Relaxed structures: FeSi

In FeSi, one Fe atom in 16 was replaced by Ge, In or Sb. All runs used one cell of 32 atoms, in which the atoms and the lattice relaxed.

Ge substituting for Fe in FeSi (Pm-3m), 1 in 16, relaxed in r2SCAN:
{"group": "Fm-3m", "cell": {"a": 11.015}, "sites": [["Fe", "4b", 0, 0, 0.5], ["Fe", "8c", 0.25, 0.25, 0.25], ["Fe", "24d", 0, 0.25, 0.25], ["Fe", "24e", 0, 0, 0.2508], ["Ge", "4a", 0, 0, 0], ["Si", "32f", 0.1235, 0.1235, 0.3765], ["Si", "32f", 0.1302, 0.1302, 0.1302]]}

Ge substituting for Fe in FeSi (Pm-3m), 1 in 16, relaxed in PBEsol:
{"group": "Fm-3m", "cell": {"a": 11.033}, "sites": [["Fe", "4b", 0, 0, 0.5], ["Fe", "8c", 0.25, 0.25, 0.25], ["Fe", "24d", 0, 0.25, 0.25], ["Fe", "24e", 0, 0, 0.2502], ["Ge", "4a", 0, 0, 0], ["Si", "32f", 0.1236, 0.1236, 0.3764], ["Si", "32f", 0.1305, 0.1305, 0.1305]]}

In substituting for Fe in FeSi (Pm-3m), 1 in 16, relaxed in r2SCAN:
{"group": "Fm-3m", "cell": {"a": 11.085}, "sites": [["Fe", "4b", 0, 0, 0.5], ["Fe", "8c", 0.25, 0.25, 0.25], ["Fe", "24d", 0, 0.25, 0.25], ["Fe", "24e", 0, 0, 0.2508], ["In", "4a", 0, 0, 0], ["Si", "32f", 0.1228, 0.1228, 0.3772], ["Si", "32f", 0.1333, 0.1333, 0.1333]]}

In substituting for Fe in FeSi (Pm-3m), 1 in 16, relaxed in PBEsol:
{"group": "Fm-3m", "cell": {"a": 11.102}, "sites": [["Fe", "4b", 0, 0, 0.5], ["Fe", "8c", 0.25, 0.25, 0.25], ["Fe", "24d", 0, 0.25, 0.25], ["Fe", "24e", 0, 0, 0.2503], ["In", "4a", 0, 0, 0], ["Si", "32f", 0.1228, 0.1228, 0.3772], ["Si", "32f", 0.1333, 0.1333, 0.1333]]}

Sb substituting for Fe in FeSi (Pm-3m), 1 in 16, spin-polarized, relaxed in r2SCAN:
{"group": "Fm-3m", "cell": {"a": 11.117}, "sites": [["Fe", "4b", 0, 0, 0.5], ["Fe", "8c", 0.25, 0.25, 0.25], ["Fe", "24d", 0, 0.25, 0.25], ["Fe", "24e", 0, 0, 0.2496], ["Sb", "4a", 0, 0, 0], ["Si", "32f", 0.1235, 0.1235, 0.3765], ["Si", "32f", 0.1352, 0.1352, 0.1352]]}

Sb substituting for Fe in FeSi (Pm-3m), 1 in 16, spin-polarized, relaxed in PBEsol:
{"group": "Fm-3m", "cell": {"a": 11.137}, "sites": [["Fe", "4b", 0, 0, 0.5], ["Fe", "8c", 0.25, 0.25, 0.25], ["Fe", "24d", 0, 0.25, 0.25], ["Fe", "24e", 0, 0, 0.2507], ["Sb", "4a", 0, 0, 0], ["Si", "32f", 0.1229, 0.1229, 0.3771], ["Si", "32f", 0.1348, 0.1348, 0.1348]]}
